Relaxed structures: MoSSe on In2Se3-oct

In the stack, the two sheets are strained by up to about 3% to share a cell.

The stack (In24Mo19S19Se55), relaxed in r2SCAN+rVV10:
117
Lattice="14.0466 0 0 7.0233 12.1647 0 0 0 27.4486" pbc="T T F"
Se 0 0 7.012
Se 7.023 0 7.014
Se 3.511 2.028 7.008
Se 10.535 2.027 7.009
Se 7.023 4.055 7.009
Se 14.046 4.054 7.009
Se 3.512 6.082 7.014
Se 10.535 6.082 7.014
Se 7.024 8.11 7.009
Se 14.046 8.11 7.01
Se 10.535 10.138 7.009
Se 17.559 10.137 7.01
In 2.344 0.001 8.235
In 9.367 0 8.236
In 5.851 2.03 8.236
In 12.875 2.029 8.235
In 2.339 4.052 8.235
In 9.363 4.052 8.236
In 5.856 6.083 8.236
In 12.878 6.081 8.236
In 9.363 8.112 8.236
In 16.387 8.112 8.236
In 5.853 10.135 8.235
In 12.874 10.136 8.236
Se 2.342 0.001 10.751
Se 9.366 0 10.753
Se 5.852 2.029 10.752
Se 12.876 2.027 10.751
Se 2.34 4.054 10.751
Se 9.364 4.054 10.752
Se 5.854 6.082 10.752
Se 12.876 6.081 10.752
Se 9.364 8.111 10.752
Se 16.388 8.109 10.753
Se 5.854 10.137 10.751
Se 12.875 10.138 10.753
In 4.676 0.004 12.425
In 11.71 0.005 12.426
In 1.171 2.027 12.429
In 8.197 2.034 12.426
In 4.685 4.05 12.428
In 11.706 4.053 12.428
In 8.191 6.082 12.429
In 15.216 6.074 12.423
In 4.689 8.108 12.425
In 11.698 8.111 12.424
In 8.192 10.137 12.428
In 15.219 10.138 12.42
Se 0.003 0.001 13.742
Se 7.026 0.01 13.726
Se 3.51 2.029 13.744
Se 10.54 2.031 13.741
Se 14.043 4.049 13.741
Se 7.025 4.057 13.745
Se 3.513 6.072 13.732
Se 10.529 6.082 13.739
Se 7.025 8.107 13.743
Se 14.041 8.107 13.72
Se 10.527 10.144 13.736
Se 17.568 10.136 13.725
Se 4.01 0.589 17.22
Se 9.544 1.229 17.229
Se 15.096 1.879 17.211
Se 6.592 2.51 17.221
Se 12.139 3.159 17.216
Se 3.638 3.803 17.217
Se 9.182 4.436 17.215
Se 14.732 5.089 17.228
Se 6.222 5.724 17.218
Se 11.78 6.362 17.228
Se 17.309 7.011 17.238
Se 8.816 7.64 17.218
Se 5.846 8.925 17.224
Se 11.41 9.555 17.235
Se 16.934 10.2 17.247
Se 8.443 10.839 17.215
Se 13.987 11.47 17.245
Se 19.523 12.121 17.22
Se 14.362 8.284 17.253
Mo 0.309 0.171 18.915
Mo 5.853 0.808 18.929
Mo 11.398 1.452 18.922
Mo 2.898 2.09 18.915
Mo 8.44 2.731 18.922
Mo 13.989 3.372 18.918
Mo 5.486 4.012 18.919
Mo 11.03 4.652 18.92
Mo 16.577 5.294 18.928
Mo 8.073 5.932 18.917
Mo 13.62 6.572 18.938
Mo 5.117 7.215 18.927
Mo 10.661 7.85 18.927
Mo 16.206 8.494 18.948
Mo 7.702 9.133 18.919
Mo 13.247 9.771 18.947
Mo 18.791 10.417 18.93
Mo 10.29 11.051 18.923
Mo 15.832 11.695 18.942
S 4.002 0.597 20.45
S 15.097 1.876 20.445
S 12.141 3.159 20.448
S 3.638 3.795 20.448
S 9.181 4.439 20.448
S 6.227 5.717 20.449
S 8.81 7.638 20.45
S 8.439 10.841 20.447
S 9.552 1.244 20.457
S 6.592 2.521 20.452
S 14.729 5.073 20.456
S 11.766 6.355 20.456
S 17.32 6.995 20.463
S 14.357 8.275 20.473
S 5.858 8.922 20.454
S 11.391 9.558 20.46
S 16.948 10.204 20.469
S 13.983 11.484 20.468
S 19.534 12.126 20.451
